Relaxed crystal structures

CuNb10N12 (P-31m), relaxed in r2SCAN:
{"group": "P-31m", "cell": {"a": 5.221, "c": 10.521}, "sites": [["Cu", "1a", 0, 0, 0], ["Nb", "2c", "1/3", "2/3", 0], ["Nb", "2d", "1/3", "2/3", 0.5], ["Nb", "6k", 0.3265, 0, 0.2536], ["N", "6k", 0.3399, 0, 0.6212], ["N", "6k", 0.3386, 0, 0.8751]]}

Nb5N6 (P63/mcm), relaxed in PBEsol:
{"group": "P6_3/mcm", "cell": {"a": 5.182, "c": 10.312}, "sites": [["Nb", "4d", "1/3", "2/3", 0], ["Nb", "6g", 0.3253, 0, 0.25], ["N", "12k", 0.3386, 0, 0.6225]]}
